Relaxed structures from a DFT study of Te on N's site at the prismatic stacking fault on (11-20) in AlN (P63mc)

They can include metastable forms and reference structures, such as a clean host or a free molecule. Learned potentials proposed many of the starting structures, and made any amorphous part.

A guest at one site (Al120N119Te, charge +1), relaxed in r2SCAN:
240
Lattice="9.9579 0 0 0 10.7633 0 -2.4895 0 23.4933" pbc="T T T"
Al 0.009 0.904 0.703
N 3.093 0.903 0.698
Al 4.99 0.904 0.706
N 8.071 0.902 0.71
N 0.601 4.497 0.703
Al 2.499 4.498 0.694
N 5.581 4.498 0.705
Al 7.479 4.495 0.704
Al 0.01 6.288 0.706
N 3.091 6.288 0.708
Al 4.99 6.288 0.708
N 8.07 6.286 0.712
N 0.602 9.877 0.709
Al 2.501 9.876 0.704
N 5.581 9.877 0.712
Al 7.479 9.874 0.708
Al 2.499 1.814 2.225
Al 7.478 1.809 2.247
Al 0.007 3.603 2.247
N 3.091 3.604 2.243
Al 4.99 3.603 2.248
Al 2.499 7.195 2.247
N 0.601 1.811 2.251
N 5.582 1.812 2.252
N 8.069 3.6 2.258
N 0.6 7.192 2.257
N 5.58 7.192 2.258
Al 7.478 7.189 2.255
Al 0.009 8.982 2.255
N 3.09 8.983 2.26
Al 4.99 8.982 2.258
N 8.069 8.98 2.264
Al 0.005 0.913 3.789
N 3.096 0.912 3.765
Al 4.992 0.912 3.791
N 8.068 0.912 3.801
N 0.597 4.506 3.798
Al 2.495 4.518 3.771
N 5.579 4.508 3.799
Al 7.476 4.504 3.798
Al 0.007 6.297 3.801
N 3.088 6.308 3.805
Al 4.989 6.301 3.804
N 8.068 6.295 3.812
N 0.599 9.886 3.81
Al 2.498 9.891 3.796
N 5.579 9.885 3.813
Al 7.477 9.882 3.805
N 0.607 1.814 5.349
Al 2.506 1.828 5.264
N 5.569 1.815 5.348
Al 7.464 1.814 5.333
Al 0.002 3.608 5.34
N 3.083 3.625 5.322
Al 4.988 3.614 5.341
Al 2.496 7.235 5.335
N 8.064 3.603 5.359
N 0.597 7.199 5.359
N 5.58 7.203 5.36
Al 7.476 7.199 5.353
Al 0.006 8.986 5.352
N 3.088 9.019 5.366
Al 4.986 8.993 5.361
N 8.065 8.99 5.366
N 3.085 0.945 6.836
Al 2.49 4.617 6.811
Al -0.027 0.878 6.854
Al 5.002 0.918 6.904
N 8.066 0.896 6.87
N 0.593 4.511 6.892
N 5.58 4.515 6.891
Al 7.469 4.525 6.89
Al -0.001 6.302 6.903
Al 4.989 6.307 6.904
N 8.063 6.31 6.914
N 3.093 6.376 6.888
N 0.604 9.873 6.921
Al 2.499 9.908 6.918
N 5.561 9.879 6.934
Al 7.462 9.877 6.909
Al 2.311 2.052 8.078
N 3.085 3.741 8.317
N 0.487 1.813 8.424
N 5.698 1.825 8.401
Al 7.569 1.856 8.392
Al 4.996 3.589 8.429
Al -0.023 3.637 8.457
N 8.071 3.646 8.46
N 0.609 7.176 8.476
Al 2.504 7.207 8.472
N 5.574 7.186 8.48
Al 7.469 7.193 8.474
Al 0.009 8.949 8.455
N 3.087 9.017 8.509
Al 4.99 8.976 8.496
N 8.085 8.973 8.459
Al -0.004 0.895 10.025
Al 5.661 0.918 10.035
N 7.974 0.943 10.015
N 0.611 4.423 9.995
N 5.562 4.419 9.988
Al 2.512 4.481 9.977
Al 7.461 4.497 10
Al 0.013 6.277 10.006
Al 4.987 6.279 10.005
N 8.07 6.35 10.009
N 3.089 6.358 10.009
N 0.567 9.801 10.021
N 5.652 9.776 10.031
Al 7.536 9.762 10.035
Al 2.436 9.736 10.082
Te 3.216 1.568 10.257
N 3.084 4.436 11.826
N 8.068 4.399 11.802
Al 0.013 4.474 11.809
Al 4.977 4.479 11.811
N 0.596 6.337 11.813
Al 2.496 6.254 11.823
N 5.586 6.327 11.81
Al 7.481 6.26 11.82
N 8.083 9.721 11.827
Al -0.027 9.781 11.844
Al 5.001 9.876 11.823
Al 7.591 0.813 11.929
N 0.458 0.871 11.912
N 5.727 0.883 11.924
N 3.068 9.732 11.863
Al 2.277 0.661 12.277
N 0.604 3.576 13.339
N 5.564 3.572 13.335
Al 7.459 3.557 13.34
Al 4.987 7.163 13.346
Al -0.035 1.821 13.429
Al 5.005 1.776 13.381
N 8.068 1.785 13.418
Al 2.502 3.545 13.352
N 3.097 7.11 13.364
N 8.067 7.137 13.355
Al -0.001 7.159 13.357
N 0.613 8.942 13.37
Al 2.501 8.852 13.411
Al 7.452 8.905 13.367
N 5.562 8.953 13.351
N 3.09 1.746 13.498
N 0.604 0.878 14.936
N 5.57 0.878 14.939
Al 7.46 0.866 14.949
N 3.084 4.445 14.91
Al 0.003 4.474 14.906
Al 4.98 4.47 14.906
N 8.062 4.456 14.894
Al 2.495 6.228 14.922
Al 7.47 6.243 14.913
N 0.596 6.26 14.904
N 5.574 6.261 14.899
N 3.079 9.832 14.92
N 8.059 9.838 14.898
Al 0 9.851 14.924
Al 4.984 9.851 14.92
Al 2.502 0.866 15.041
N 8.065 7.155 16.449
Al 0.002 1.782 16.487
N 3.096 1.785 16.528
Al 4.992 1.784 16.489
N 8.066 1.777 16.473
N 0.596 3.571 16.452
Al 2.497 3.571 16.475
N 5.578 3.574 16.453
Al 7.476 3.571 16.458
Al 0.005 7.157 16.46
N 3.086 7.15 16.454
Al 4.986 7.156 16.457
N 0.595 8.95 16.461
Al 2.493 8.937 16.481
N 5.575 8.949 16.458
Al 7.474 8.946 16.464
N 0.599 0.88 18.022
N 5.582 0.88 18.025
Al 7.477 0.881 18.026
N -1.89 4.474 18.001
Al 0.007 4.475 18.008
N 3.089 4.476 18.011
Al 4.988 4.475 18.009
N 0.599 6.265 18.006
Al 2.498 6.264 18.015
N 5.578 6.266 18.006
Al 7.476 6.265 18.009
N -1.891 9.852 18.005
Al 0.006 9.852 18.016
N 3.088 9.852 18.014
Al 4.989 9.853 18.015
Al 2.497 0.879 18.055
N -1.888 1.79 19.561
Al 0.008 1.789 19.566
N 3.093 1.791 19.579
Al 4.99 1.788 19.569
N 0.601 3.579 19.554
Al 2.5 3.581 19.564
N 5.58 3.58 19.556
Al 7.478 3.581 19.557
N -1.889 7.169 19.552
Al 0.009 7.168 19.557
N 3.091 7.169 19.556
Al 4.989 7.168 19.558
N 0.601 8.959 19.56
Al 2.499 8.958 19.568
N 5.58 8.959 19.56
Al 7.478 8.959 19.561
N 0.602 0.891 21.108
Al 2.5 0.893 21.12
N 5.582 0.891 21.113
Al 7.479 0.893 21.11
N -1.888 4.486 21.1
Al 0.01 4.485 21.101
N 3.092 4.487 21.105
Al 4.99 4.485 21.105
N 0.602 6.275 21.105
Al 2.5 6.276 21.108
N 5.581 6.275 21.106
Al 7.479 6.276 21.105
N -1.888 9.866 21.104
Al 0.01 9.864 21.107
N 3.091 9.866 21.109
Al 4.99 9.864 21.108
Al 0.01 1.799 22.647
N 0.602 3.59 22.649
Al 7.479 3.592 22.65
Al 0.011 7.18 22.649
N -1.887 1.801 22.652
N 3.093 1.801 22.658
Al 4.99 1.798 22.654
Al 2.501 3.592 22.653
N 5.581 3.59 22.654
N -1.888 7.181 22.651
N 3.092 7.181 22.653
Al 4.99 7.179 22.653
N 0.602 8.97 22.656
Al 2.501 8.971 22.657
N 5.581 8.97 22.658
Al 7.479 8.972 22.654

A guest at one site (Al120N119Te, charge +1), relaxed in r2SCAN:
240
Lattice="9.9579 0 0 0 10.7633 0 -2.4895 0 23.4933" pbc="T T T"
Al 0.008 0.891 0.699
N 3.09 0.889 0.7
Al 4.988 0.891 0.703
N 8.068 0.891 0.706
N 0.6 4.485 0.7
Al 2.498 4.484 0.676
N 5.581 4.485 0.703
Al 7.477 4.483 0.695
Al 0.007 6.276 0.7
N 3.09 6.274 0.699
Al 4.989 6.275 0.702
N 8.068 6.274 0.71
N 0.6 9.865 0.709
Al 2.498 9.864 0.696
N 5.58 9.865 0.711
Al 7.477 9.863 0.705
Al 2.497 1.787 2.237
Al 7.475 1.787 2.247
Al 0.003 3.579 2.234
N 3.094 3.573 2.211
Al 4.99 3.578 2.238
N 8.066 3.58 2.246
Al 2.495 7.177 2.233
Al 0.006 8.963 2.249
N 3.088 8.966 2.248
N 0.597 1.79 2.255
N 5.578 1.788 2.26
N 0.597 7.172 2.257
N 5.578 7.173 2.258
Al 7.475 7.171 2.252
Al 4.987 8.965 2.252
N 8.067 8.962 2.259
Al 2.501 4.476 3.717
Al 0.004 0.885 3.792
N 3.084 0.897 3.795
Al 4.981 0.889 3.802
N 8.063 0.889 3.803
N 0.602 4.476 3.792
N 5.571 4.475 3.796
Al 7.465 4.477 3.779
Al 0.002 6.268 3.795
N 3.084 6.268 3.784
Al 4.987 6.269 3.795
N 8.063 6.266 3.812
N 0.595 9.859 3.808
Al 2.495 9.873 3.781
N 5.577 9.863 3.809
Al 7.473 9.861 3.799
Al 2.498 1.777 5.347
Al 7.455 1.775 5.344
Al -0.021 3.549 5.304
N 3.078 3.591 5.278
N 8.067 3.558 5.319
Al 2.498 7.213 5.296
Al 7.464 7.178 5.347
Al -0.003 8.954 5.346
N 3.096 8.965 5.314
Al 4.991 8.956 5.348
N 0.6 1.774 5.362
N 5.554 1.781 5.377
Al 4.999 3.586 5.354
N 0.599 7.164 5.354
N 5.571 7.163 5.356
N 8.061 8.962 5.357
Al 2.32 4.671 6.578
Al 7.572 4.53 6.828
Al -0.024 0.835 6.865
N 3.078 0.796 6.872
Al 4.995 0.857 6.925
N 8.067 0.862 6.878
N 0.481 4.486 6.876
N 5.701 4.496 6.858
Al -0.026 6.312 6.914
N 3.074 6.341 6.857
Al 4.995 6.251 6.901
N 8.064 6.325 6.926
N 0.599 9.821 6.919
Al 2.499 9.779 6.872
N 5.568 9.824 6.923
Al 7.461 9.84 6.91
Al 2.322 1.353 8.466
N 0.492 1.705 8.477
N 5.706 1.686 8.481
Al 7.577 1.689 8.478
Al -0.009 3.547 8.481
Te 3.235 3.568 8.53
Al 5.699 3.556 8.488
N 7.976 3.58 8.476
N 0.598 7.146 8.483
N 5.558 7.133 8.478
Al 2.491 7.172 8.48
Al 7.451 7.198 8.493
Al 0.001 8.933 8.487
N 3.084 8.943 8.464
Al 4.977 8.921 8.485
N 8.065 8.974 8.48
N 3.094 0.787 10.006
Al 5.005 0.839 9.997
N 8.083 0.913 10.044
Al 4.987 6.278 10.036
N 0.605 9.744 10.037
N 5.582 9.747 10.028
Al 7.475 9.823 10.038
Al -0.012 0.831 10.055
N 0.434 4.447 10.057
N 5.724 4.462 10.084
Al 7.603 4.54 10.095
Al -0.026 6.35 10.052
N 3.065 6.448 10.099
N 8.064 6.407 10.052
Al 2.512 9.723 10.072
Al 2.255 4.711 10.348
Al 2.505 0.841 11.826
N 0.611 0.933 11.828
N 5.567 0.944 11.81
Al 7.466 0.872 11.838
N 0.644 6.37 11.84
N 5.551 6.388 11.849
Al 4.993 9.844 11.842
N 8.071 9.783 11.84
Al -0.04 4.545 11.912
Al 5.009 4.523 11.857
N 8.065 4.49 11.901
Al 7.438 6.327 11.861
Al 2.556 6.437 11.942
N 3.096 9.746 11.869
Al 0.008 9.842 11.855
N 3.1 4.555 11.96
Al 0.008 1.815 13.344
N 3.085 1.794 13.329
Al 4.98 1.817 13.338
N 8.069 1.79 13.34
N 0.6 3.601 13.368
Al 2.493 3.585 13.397
N 5.576 3.599 13.363
Al 7.464 3.571 13.38
Al 0.006 7.207 13.382
Al 4.996 7.225 13.404
N 8.075 7.18 13.378
N 0.604 8.982 13.384
Al 2.492 8.979 13.426
N 5.595 8.996 13.381
Al 7.478 8.959 13.381
N 3.114 7.229 13.47
N 0.597 0.917 14.901
Al 2.495 0.912 14.914
N 5.576 0.922 14.897
Al 7.474 0.9 14.911
Al 0.003 4.494 14.933
N 3.087 4.484 14.943
Al 4.983 4.498 14.927
N 8.066 4.479 14.921
N 0.597 6.285 14.918
N 5.584 6.286 14.924
Al 7.479 6.27 14.93
Al 0.003 9.891 14.93
N 3.092 9.895 14.94
Al 4.989 9.896 14.928
N 8.068 9.875 14.918
Al 2.495 6.271 14.963
Al 0.008 1.802 16.461
N 3.09 1.804 16.458
Al 4.989 1.806 16.46
N 8.068 1.798 16.454
N 0.6 3.592 16.466
Al 2.498 3.59 16.485
N 5.58 3.595 16.463
Al 7.476 3.589 16.472
Al 0.009 7.186 16.472
N 3.091 7.187 16.486
Al 4.99 7.186 16.476
N 8.07 7.183 16.464
N 0.602 8.978 16.462
Al 2.501 8.979 16.481
N 5.58 8.979 16.462
Al 7.478 8.974 16.468
N 0.601 0.9 18.004
Al 2.5 0.901 18.011
N 5.58 0.902 18.004
Al 7.478 0.9 18.008
N -1.888 4.491 18.012
Al 0.009 4.491 18.015
N 3.092 4.493 18.022
Al 4.989 4.492 18.016
N 0.601 6.281 18.012
Al 2.5 6.283 18.028
N 5.582 6.282 18.015
Al 7.479 6.282 18.015
N -1.888 9.873 18.011
Al 0.01 9.873 18.014
N 3.092 9.876 18.02
Al 4.99 9.874 18.016
N -1.888 1.798 19.554
Al 0.011 1.797 19.554
N 3.091 1.799 19.557
Al 4.99 1.798 19.556
N 0.602 3.587 19.554
Al 2.5 3.589 19.563
N 5.581 3.588 19.557
Al 7.478 3.589 19.558
N -1.887 7.181 19.56
Al 0.01 7.181 19.559
N 3.093 7.183 19.568
Al 4.99 7.181 19.563
N 0.602 8.97 19.557
Al 2.501 8.973 19.564
N 5.582 8.971 19.559
Al 7.479 8.972 19.559
N 0.602 0.895 21.1
Al 2.5 0.897 21.103
N 5.581 0.896 21.103
Al 7.479 0.897 21.101
N -1.888 4.488 21.103
Al 0.01 4.487 21.096
N 3.093 4.489 21.107
Al 4.99 4.487 21.103
N 0.602 6.277 21.103
Al 2.5 6.279 21.109
N 5.581 6.277 21.108
Al 7.479 6.279 21.104
N -1.888 9.87 21.106
Al 0.01 9.869 21.102
N 3.092 9.871 21.11
Al 4.99 9.869 21.106
Al 0.01 1.793 22.643
Al 4.989 1.793 22.648
N 0.603 3.582 22.638
Al 2.5 3.585 22.647
N 5.581 3.583 22.649
Al 7.477 3.585 22.644
Al 0.009 7.177 22.644
N 0.602 8.966 22.649
Al 7.478 8.968 22.649
N -1.888 1.794 22.651
N 3.091 1.794 22.654
N -1.888 7.178 22.653
N 3.091 7.178 22.657
Al 4.989 7.176 22.652
Al 2.5 8.968 22.652
N 5.58 8.966 22.654

A guest at one site (Al120N119Te, charge +1), relaxed in r2SCAN:
240
Lattice="9.9579 0 0 0 10.7633 0 -2.4895 0 23.4933" pbc="T T T"
N 3.094 0.89 0.65
Al 0.003 0.896 0.678
Al 4.991 0.896 0.683
N 8.066 0.896 0.691
N 0.597 4.489 0.698
Al 2.495 4.496 0.676
N 5.577 4.49 0.7
Al 7.475 4.488 0.695
Al 0.006 6.281 0.694
N 3.088 6.284 0.695
Al 4.988 6.283 0.697
N 8.067 6.279 0.705
N 0.597 9.871 0.701
Al 2.497 9.868 0.684
N 5.577 9.868 0.706
Al 7.475 9.867 0.694
N 0.602 1.796 2.236
Al 2.501 1.797 2.152
N 5.572 1.796 2.241
Al 7.465 1.795 2.225
Al 0.002 3.589 2.238
N 3.083 3.59 2.228
Al 4.987 3.59 2.239
Al 2.495 7.196 2.227
Al 7.473 7.181 2.244
Al 0.005 8.969 2.24
N 3.084 8.982 2.246
N 8.063 3.585 2.256
N 0.595 7.18 2.253
N 5.577 7.184 2.255
Al 4.98 8.974 2.25
N 8.063 8.972 2.253
Al -0.024 0.871 3.75
N 3.079 0.915 3.708
Al 2.498 4.543 3.737
Al 4.998 0.911 3.801
N 8.066 0.877 3.765
N 0.6 4.489 3.794
N 5.571 4.488 3.798
Al 7.464 4.499 3.79
Al -0.003 6.279 3.791
N 3.096 6.294 3.764
Al 4.992 6.282 3.795
N 8.06 6.282 3.803
N 0.601 9.861 3.809
Al 2.5 9.864 3.799
N 5.552 9.868 3.824
Al 7.454 9.858 3.795
Al 2.318 2.005 4.994
N 0.479 1.818 5.319
N 5.704 1.827 5.306
Al 7.578 1.845 5.282
Al 4.997 3.584 5.348
N 3.075 3.673 5.3
Al 2.5 7.103 5.328
Al -0.022 8.929 5.318
N 3.077 8.885 5.338
N 8.067 8.942 5.33
Al -0.024 3.645 5.358
N 8.065 3.645 5.368
N 0.599 7.148 5.366
N 5.567 7.152 5.373
Al 7.462 7.156 5.359
Al 4.997 8.954 5.381
Al 0.007 0.888 6.931
Al 5.68 0.888 6.931
N 7.981 0.906 6.932
N 0.597 4.473 6.931
Al 2.494 4.485 6.927
N 5.55 4.459 6.931
Al 7.45 4.507 6.929
Al 0 6.27 6.93
N 3.075 6.278 6.934
Al 4.977 6.26 6.931
N 8.058 6.294 6.933
Al 2.319 9.462 6.926
N 0.477 9.792 6.932
N 5.706 9.778 6.932
Al 7.582 9.77 6.93
Te 3.202 0.93 6.951
N 0.491 1.815 8.548
Al -0.026 3.627 8.504
Al 4.997 3.568 8.517
N 8.071 3.65 8.496
N 0.607 7.143 8.498
Al 2.501 7.132 8.538
N 5.575 7.149 8.492
Al 7.463 7.176 8.507
Al -0.022 8.91 8.549
N 3.085 8.9 8.521
Al 4.996 8.938 8.484
N 8.074 8.95 8.534
N 5.705 1.823 8.562
Al 7.568 1.866 8.585
N 3.089 3.69 8.56
Al 2.311 2.053 8.899
Al 5.012 0.915 10.043
N 0.623 4.425 10.033
N 5.58 4.435 10.034
Al 7.468 4.507 10.042
Al 0.006 6.277 10.044
Al 5.001 6.288 10.045
N 8.074 6.346 10.033
N 0.615 9.799 10.027
N 5.557 9.81 10.012
Al 2.51 9.868 10.035
Al 7.456 9.856 10.041
Al -0.024 0.862 10.074
N 8.075 0.935 10.062
N 3.1 1.004 10.139
Al 2.516 4.578 10.078
N 3.109 6.377 10.079
N 5.592 0.943 11.843
N 8.079 4.42 11.829
Al 0.015 4.486 11.844
Al 4.994 4.496 11.845
N 0.607 6.343 11.836
N 5.594 6.348 11.839
Al 7.486 6.278 11.847
Al 0.012 9.841 11.848
N 3.092 9.779 11.836
N 8.072 9.777 11.83
Al 4.986 9.862 11.837
N 0.602 0.934 11.851
Al 2.496 0.857 11.907
Al 7.48 0.87 11.862
N 3.098 4.442 11.857
Al 2.504 6.298 11.877
Al 0.005 1.81 13.364
N 3.099 1.785 13.382
Al 4.99 1.812 13.36
N 8.075 1.781 13.361
N 0.607 3.588 13.355
Al 2.499 3.564 13.365
N 5.586 3.592 13.354
Al 7.477 3.561 13.352
Al 0.006 7.19 13.366
N 3.102 7.171 13.384
Al 4.992 7.197 13.364
N 8.077 7.162 13.364
Al 2.499 8.94 13.371
Al 7.473 8.938 13.361
N 0.608 8.966 13.365
N 5.584 8.976 13.357
N 0.601 0.899 14.907
Al 2.497 0.885 14.929
N 5.581 0.901 14.906
Al 7.476 0.883 14.915
Al 0.008 4.489 14.91
N 3.091 4.475 14.909
Al 4.988 4.491 14.911
N 8.069 4.472 14.899
N 0.602 6.277 14.906
Al 2.499 6.262 14.925
N 5.581 6.28 14.906
Al 7.477 6.261 14.914
Al 0.007 9.873 14.913
N 3.09 9.861 14.908
Al 4.988 9.876 14.911
N 8.068 9.856 14.901
N 0.602 3.585 16.45
Al 0.01 1.795 16.455
N 3.093 1.793 16.46
Al 4.991 1.796 16.457
N 8.07 1.791 16.451
Al 2.501 3.582 16.46
N 5.581 3.586 16.451
Al 7.479 3.582 16.453
Al 0.011 7.175 16.456
N 3.092 7.173 16.458
Al 4.99 7.176 16.457
N 8.071 7.172 16.451
N 0.602 8.966 16.451
Al 2.501 8.964 16.459
N 5.581 8.968 16.45
Al 7.479 8.963 16.455
N 0.603 0.893 17.997
Al 2.501 0.893 18.005
N 5.582 0.894 18
Al 7.479 0.893 18
N -1.887 4.485 17.998
Al 0.011 4.485 17.998
N 3.092 4.486 18.002
Al 4.99 4.486 18.001
N 0.603 6.276 18
Al 2.501 6.276 18.006
N 5.582 6.276 18.002
Al 7.479 6.275 18.002
N -1.887 9.865 17.999
Al 0.011 9.866 18
N 3.092 9.866 18.003
Al 4.99 9.866 18.001
N -1.887 1.796 19.544
Al 0.01 1.795 19.538
N 3.093 1.796 19.548
Al 4.99 1.795 19.545
N 0.602 3.585 19.544
Al 2.501 3.587 19.548
N 5.581 3.586 19.549
Al 7.479 3.587 19.545
N -1.887 7.177 19.548
Al 0.011 7.176 19.545
Al 4.99 7.176 19.549
N 0.603 8.966 19.546
Al 2.501 8.967 19.549
N 5.581 8.967 19.549
Al 7.479 8.967 19.546
N 3.092 7.177 19.551
N 0.603 0.894 21.08
Al 2.501 0.896 21.09
N 5.581 0.895 21.093
Al 7.477 0.896 21.087
N -1.888 4.488 21.094
Al 0.01 4.488 21.085
N 3.091 4.488 21.096
Al 4.989 4.487 21.093
N 0.602 6.277 21.094
Al 2.5 6.279 21.095
N 5.58 6.277 21.099
Al 7.478 6.279 21.093
N -1.888 9.869 21.096
Al 0.011 9.867 21.088
N 3.091 9.869 21.099
Al 4.989 9.867 21.093
N -1.89 1.799 22.636
Al 0.008 1.799 22.61
N 3.092 1.799 22.639
Al 4.988 1.797 22.632
N 0.6 3.589 22.635
Al 2.5 3.59 22.638
N 5.579 3.588 22.646
Al 7.476 3.59 22.636
N -1.89 7.179 22.646
Al 0.009 7.179 22.633
N 3.09 7.179 22.647
Al 4.988 7.177 22.642
N 0.6 8.967 22.64
Al 2.499 8.969 22.642
N 5.579 8.968 22.646
Al 7.476 8.969 22.638

A guest at one site (Al120N119Te, charge +1), relaxed in r2SCAN:
240
Lattice="9.9579 0 0 0 10.7633 0 -2.4895 0 23.4933" pbc="T T T"
Al 2.502 4.482 0.6
Al 0.006 0.892 0.688
N 3.085 0.903 0.692
Al 4.981 0.896 0.698
N 8.064 0.894 0.699
N 0.603 4.482 0.684
N 5.573 4.482 0.688
Al 7.466 4.481 0.673
Al 0.003 6.275 0.686
N 3.084 6.274 0.675
Al 4.988 6.276 0.687
N 8.064 6.271 0.703
N 0.596 9.866 0.7
Al 2.496 9.88 0.675
N 5.578 9.87 0.702
Al 7.474 9.866 0.692
Al 2.501 1.783 2.247
Al 7.455 1.778 2.242
Al -0.023 3.556 2.196
N 3.08 3.598 2.155
Al 5 3.596 2.248
N 8.067 3.561 2.212
N 0.601 7.174 2.243
Al 2.5 7.225 2.186
N 5.572 7.172 2.247
Al 7.465 7.182 2.238
Al -0.002 8.964 2.238
N 3.097 8.975 2.21
Al 4.993 8.965 2.242
N 8.062 8.966 2.249
N 0.602 1.782 2.257
N 5.553 1.789 2.273
Al 2.317 4.686 3.442
Al 7.58 4.528 3.728
N 3.076 6.352 3.747
N 3.078 0.798 3.782
Al -0.021 0.85 3.766
Al 4.998 0.872 3.828
N 8.068 0.861 3.776
N 0.48 4.503 3.765
N 5.706 4.511 3.752
Al -0.023 6.33 3.807
Al 4.998 6.267 3.797
N 8.067 6.327 3.814
N 0.6 9.833 3.812
Al 2.501 9.78 3.775
N 5.568 9.835 3.818
Al 7.463 9.837 3.807
Al 2.321 1.362 5.377
N 0.481 1.716 5.381
N 5.706 1.7 5.381
Al 7.582 1.681 5.379
Al 0.008 3.577 5.38
Te 3.21 3.593 5.387
Al 5.69 3.577 5.38
N 7.981 3.583 5.381
N 5.551 7.144 5.382
N 0.599 7.159 5.381
Al 2.497 7.155 5.38
Al 7.453 7.182 5.379
N 3.076 8.949 5.38
Al 4.979 8.947 5.379
Al 0.003 8.958 5.379
N 8.058 8.971 5.381
Al 4.997 0.861 6.928
Al -0.026 6.322 6.949
N 8.065 6.335 6.946
N 0.599 9.823 6.948
N 5.568 9.826 6.942
Al -0.023 0.838 6.989
N 3.078 0.801 6.973
N 8.068 0.866 6.981
N 0.477 4.496 6.996
N 5.707 4.505 7.009
Al 7.579 4.537 7.03
Al 4.996 6.258 6.961
N 3.076 6.361 7.014
Al 2.5 9.784 6.982
Al 7.462 9.844 6.951
Al 2.312 4.701 7.324
N 0.609 1.772 8.496
Al 2.5 1.802 8.508
N 5.562 1.78 8.482
Al 7.454 1.798 8.516
Al 5.001 3.573 8.514
N 8.074 3.569 8.545
N 0.609 7.162 8.515
N 5.58 7.162 8.514
Al 7.464 7.202 8.527
Al -0.002 8.94 8.524
Al 4.993 8.943 8.522
N 3.106 8.982 8.548
N 8.069 8.973 8.509
Al -0.024 3.531 8.566
N 3.089 3.602 8.6
Al 2.5 7.243 8.581
Al 0.013 0.888 10.037
Al 4.988 0.896 10.03
N 3.095 0.967 10.034
N 8.075 0.958 10.028
N 0.616 4.409 10.048
N 5.582 4.412 10.047
Al 0.012 6.266 10.042
Al 4.993 6.268 10.043
N 8.077 6.327 10.025
N 0.607 9.803 10.029
N 5.591 9.81 10.028
Al 7.482 9.871 10.036
Al 2.51 4.46 10.134
Al 7.471 4.477 10.058
N 3.094 6.326 10.055
Al 2.502 9.888 10.05
Al 2.506 0.903 11.843
Al 7.482 0.896 11.836
N 0.61 0.962 11.828
N 5.587 0.967 11.825
N 8.077 4.425 11.842
N 0.608 6.341 11.834
N 5.592 6.345 11.834
Al 7.486 6.28 11.839
N 3.1 9.814 11.837
N 8.079 9.805 11.829
Al 0.014 9.87 11.838
Al 4.996 9.876 11.836
N 3.109 4.44 11.887
Al 0.01 4.491 11.854
Al 5.002 4.494 11.857
Al 2.503 6.289 11.861
Al 0.009 1.816 13.352
N 3.099 1.791 13.36
Al 4.99 1.818 13.352
N 8.077 1.786 13.352
N 0.608 3.594 13.361
Al 2.498 3.565 13.382
N 5.592 3.595 13.365
Al 7.479 3.564 13.36
Al 0.009 7.202 13.354
N 3.101 7.181 13.366
Al 4.991 7.205 13.354
N 8.078 7.172 13.354
N 0.61 8.98 13.353
Al 2.5 8.956 13.357
N 5.589 8.983 13.352
Al 7.478 8.951 13.351
N 0.602 0.904 14.897
Al 2.499 0.888 14.909
N 5.581 0.905 14.898
Al 7.478 0.887 14.904
Al 0.008 4.498 14.908
N 3.093 4.484 14.915
Al 4.989 4.498 14.911
N 8.071 4.482 14.902
N 0.603 6.287 14.898
Al 2.5 6.273 14.912
N 5.581 6.288 14.899
Al 7.478 6.271 14.904
Al 0.009 9.879 14.904
N 3.092 9.865 14.903
Al 4.989 9.88 14.905
N 8.071 9.862 14.898
Al 0.012 1.798 16.447
N 3.092 1.795 16.449
Al 4.991 1.798 16.449
N 8.071 1.794 16.445
N 0.603 3.589 16.444
N 5.583 3.589 16.449
Al 7.48 3.585 16.449
Al 0.012 7.182 16.446
Al 4.991 7.182 16.45
N 8.071 7.177 16.445
N 0.603 8.972 16.444
N 5.582 8.973 16.446
Al 7.48 8.968 16.447
Al 2.501 3.586 16.456
N 3.093 7.179 16.451
Al 2.502 8.969 16.451
N 0.603 0.896 17.993
Al 2.501 0.896 17.996
N 5.582 0.897 17.996
Al 7.48 0.896 17.993
N -1.887 4.488 17.994
Al 0.011 4.488 17.987
N 3.094 4.489 17.999
Al 4.991 4.488 17.995
N 0.603 6.279 17.992
Al 2.502 6.279 17.996
N 5.582 6.279 17.997
Al 7.48 6.279 17.993
N -1.887 9.868 17.995
Al 0.011 9.869 17.992
N 3.093 9.869 17.998
Al 4.991 9.869 17.995
N -1.887 1.796 19.543
Al 0.011 1.794 19.536
N 3.092 1.796 19.547
Al 4.99 1.794 19.541
N 0.604 3.584 19.528
Al 2.501 3.587 19.539
N 5.582 3.585 19.541
Al 7.478 3.586 19.535
N -1.887 7.179 19.542
Al 0.011 7.179 19.534
N 3.092 7.179 19.545
Al 4.99 7.178 19.541
N 0.602 8.969 19.54
Al 2.501 8.97 19.542
N 5.581 8.969 19.545
Al 7.479 8.969 19.54
N 0.601 0.892 21.087
Al 2.5 0.894 21.09
N 5.58 0.894 21.093
Al 7.477 0.895 21.086
N -1.889 4.488 21.085
Al 0.009 4.488 21.058
N 3.093 4.488 21.088
Al 4.989 4.486 21.081
N 0.601 6.278 21.082
Al 2.501 6.279 21.086
N 5.58 6.277 21.094
Al 7.477 6.279 21.084
N -1.889 9.867 21.093
Al 0.009 9.868 21.081
N 3.091 9.868 21.095
Al 4.989 9.866 21.089
N -1.891 1.794 22.642
Al 0.008 1.792 22.625
N 3.089 1.792 22.647
Al 4.986 1.791 22.635
N 0.606 3.577 22.59
Al 2.502 3.583 22.624
N 5.577 3.584 22.632
Al 7.472 3.584 22.619
N -1.892 7.176 22.64
Al 0.007 7.182 22.617
N 3.089 7.178 22.642
Al 4.987 7.175 22.636
N 0.599 8.971 22.634
Al 2.499 8.97 22.638
N 5.578 8.966 22.645
Al 7.475 8.968 22.634
